Relaxed structures from a DFT study of the reaction Si-O + HF → Si-F + H-O of one molecule with one Si-O bond in amorphous Hf2Si2O5N2

They can include metastable forms, forms that only their symmetry keeps from distorting, and reference structures, such as a clean host or a free molecule. Many lattices were held, and may come from another functional. Learned potentials proposed many of the starting structures, and made any amorphous part.

A cell of the film with the gas or its products, at a minimum along the reaction's path (1 F, 1 H, 20 Hf, 20 N, 50 O and 20 Si atoms), relaxed in r2SCAN+rVV10:
112
Lattice="11.4538 0.45 -0.1206 0.4542 11.0337 -0.2322 -0.1188 -0.2239 11.1051" pbc="T T T"
O 10.39 7.382 -0.227
O 4.338 9.958 -0.164
O 1.971 6.797 -0.128
N 7.47 10.054 -0.107
Hf 5.381 0.282 -0.025
Si 10.425 0.771 -0.005
N 7.741 6.588 -0.022
N 4.589 7.015 0.249
Si 7.677 4.898 0.447
Hf 3.12 8.38 0.691
O 9.527 1.858 0.821
Hf 10.88 3.905 0.809
Si 6.181 6.837 0.819
Hf 2.318 0.909 0.857
O 0.698 8.587 1.017
O 0.276 0.178 1.091
O 4.226 1.368 1.306
O 3.017 4.307 1.316
O 8.867 4.304 1.389
N 6.309 5.207 1.428
O 11.607 5.549 1.395
Si 7.355 9.486 1.489
Hf 11.266 7.428 1.849
O 6.59 8.088 1.788
N 2.791 10.25 1.876
O 6.254 10.639 1.898
O 6.691 2.567 2.119
O 8.781 9.523 2.198
O 1.814 2.227 2.565
Hf 8.643 2.309 2.646
Hf 0.78 9.963 2.599
Si 2.839 3.563 2.726
O 1.67 7.032 2.761
O 10.574 3.506 2.941
O 4.156 8.418 3.001
Hf 5.523 1.231 3.22
Hf 6.07 4.308 3.21
O 4.333 3.093 3.262
O 10.982 9.076 3.295
Si 3.593 9.964 3.316
N 10.496 0.852 3.582
O 7.661 0.843 3.712
O 5.048 5.901 3.849
O 10.871 6.47 3.828
Hf 9.403 10.278 3.967
N 8.04 3.848 4.054
N 2.149 4.387 4.075
Hf 0.291 1.901 4.16
N 4.114 0.096 4.315
Si 4.533 7.37 4.277
Hf 9.794 4.859 4.398
N 2.183 9.965 4.415
Hf 1.431 6.308 4.539
O 8.195 8.982 4.824
O 5.708 8.129 5.036
O 5.992 2.595 5.117
N 3.111 7.377 5.202
O 1.988 2.187 5.6
N 10.65 3.319 5.552
Si 2.468 3.8 5.623
Si 2.334 8.792 5.73
Si 6.989 8.658 5.828
Hf 2.993 0.376 5.965
O 0.854 8.013 6.008
O 10.359 10.205 5.988
Hf 7.956 3.026 6.12
O 8.727 5.3 6.09
O 3.95 3.869 6.253
O 8.063 1.09 6.525
Si 5.117 2.805 6.489
O 1.684 4.973 6.492
O 6.545 10.027 6.54
O 10.018 7.519 6.677
Si 10.934 8.842 6.727
O 4.462 1.372 6.949
O 7.421 7.479 6.874
N 2.961 9.794 6.94
Si 8.743 6.58 7.129
Si 10.838 3.437 7.247
N 6.344 3.085 7.621
O 11.197 4.915 7.75
Hf 6.303 0.512 7.948
Hf 9.569 0.51 7.887
N 9.285 3.037 7.867
O 0.577 2.033 8.008
Si 1.175 5.184 8.11
O 11.116 9.504 8.206
F 4.143 6.339 8.432
O 0.821 6.705 8.455
H 4.62 5.529 8.675
N 8.808 5.854 8.663
N 8.476 10.96 8.705
O 5.416 10.503 8.861
Hf 3.455 9.93 8.955
Si 8.913 4.169 9.125
O 2.136 4.479 9.158
O 8.728 8.333 9.277
Si 6.065 3.256 9.362
N 10.751 1.037 9.561
Si 0.761 1.44 9.562
O 4.83 4.239 9.686
N 2.228 0.624 9.799
O 5.793 1.691 9.817
Si 8.618 9.814 9.929
Si 8.837 6.895 10.04
Hf 0.366 7.862 10.016
O 2.106 8.856 9.992
N 7.52 3.773 10.067
O 10.129 4.215 10.176
O 10.078 10.079 10.709
Hf 3.255 5.127 10.762
O 0.859 2.288 11.014

A cell of the film after the reaction (1 F, 1 H, 20 Hf, 20 N, 50 O and 20 Si atoms), relaxed in r2SCAN+rVV10:
112
Lattice="11.4538 0.45 -0.1206 0.4542 11.0337 -0.2322 -0.1188 -0.2239 11.1051" pbc="T T T"
O 2.002 6.814 -0.155
O 4.336 9.989 -0.237
N 7.474 10.059 -0.188
Si 10.398 0.809 -0.025
N 7.791 6.646 -0.004
N 4.638 7.062 0.138
H 4.679 2.961 0.187
Si 7.671 4.95 0.455
Hf 3.134 8.424 0.617
Hf 2.311 0.963 0.8
O 9.499 1.883 0.812
Hf 10.857 3.934 0.788
Si 6.213 6.913 0.787
O 0.736 8.632 0.967
O 0.263 0.238 1.057
O 4.236 1.485 1.127
O 2.946 4.441 1.322
O 8.841 4.319 1.398
O 11.573 5.581 1.368
Si 7.351 9.562 1.427
N 6.329 5.314 1.459
O 6.565 8.183 1.747
Hf 11.285 7.47 1.807
N 2.803 10.296 1.805
O 6.251 10.733 1.801
O 6.674 2.641 2.095
O 8.767 9.621 2.145
O 1.797 2.276 2.507
Hf 8.626 2.372 2.634
Hf 0.781 10.021 2.556
Si 2.81 3.626 2.688
O 1.666 7.057 2.738
O 10.549 3.564 2.927
O 4.144 8.443 2.957
Hf 5.538 1.284 3.186
O 4.312 3.135 3.192
Hf 6.055 4.364 3.206
O 10.968 9.134 3.221
Si 3.592 9.996 3.251
N 10.497 0.907 3.572
O 7.63 0.89 3.679
O 5.013 5.933 3.848
O 10.859 6.524 3.797
Hf 9.394 10.33 3.926
N 2.113 4.41 4.049
Hf 0.277 1.974 4.14
N 8.016 3.889 4.062
N 4.108 0.136 4.241
Si 4.517 7.412 4.252
N 2.18 9.99 4.345
Hf 9.766 4.924 4.386
Hf 1.412 6.337 4.511
O 8.198 9.005 4.76
O 5.701 8.17 5
O 5.953 2.635 5.091
N 3.098 7.414 5.18
N 10.674 3.434 5.544
O 1.973 2.211 5.562
Si 2.441 3.826 5.59
Si 2.31 8.833 5.673
Si 6.985 8.728 5.775
Hf 2.988 0.405 5.899
O 10.345 10.235 5.947
O 0.832 8.051 5.951
Hf 7.901 3.103 6.133
O 8.691 5.367 6.072
O 3.917 3.907 6.221
O 1.641 5.004 6.443
O 6.544 10.12 6.435
O 8.087 1.162 6.475
Si 5.077 2.835 6.47
O 10.017 7.549 6.666
Si 10.923 8.879 6.69
O 4.41 1.401 6.911
O 7.414 7.574 6.854
N 2.927 9.838 6.882
Si 8.713 6.644 7.117
Si 10.821 3.498 7.249
N 6.29 3.05 7.626
Hf 9.582 0.556 7.834
Hf 6.33 0.594 7.886
N 9.255 3.113 7.851
O 11.272 4.907 7.871
O 0.526 2.012 7.951
Si 1.233 5.231 8.078
O 11.141 9.546 8.162
O 0.856 6.746 8.414
N 8.783 5.892 8.639
N 8.497 10.953 8.617
O 5.4 10.522 8.763
Hf 3.441 9.989 8.887
O 2.358 4.615 9.023
F 5.159 4.849 8.986
Si 8.824 4.21 9.121
O 8.782 8.35 9.236
Si 5.917 3.346 9.42
N 10.711 1.08 9.543
Si 0.722 1.467 9.52
O 5.907 1.642 9.721
N 2.192 0.66 9.756
O 2.126 8.866 9.922
Si 8.634 9.835 9.863
Si 8.866 6.921 10.019
Hf 0.373 7.898 9.972
N 7.425 3.843 10.074
O 10.023 4.263 10.198
O 4.663 3.46 10.633
Hf 3.332 5.169 10.733
O 10.075 10.11 10.677
O 10.311 7.187 10.836
O 0.838 2.357 10.944
Hf 5.281 0.063 10.967
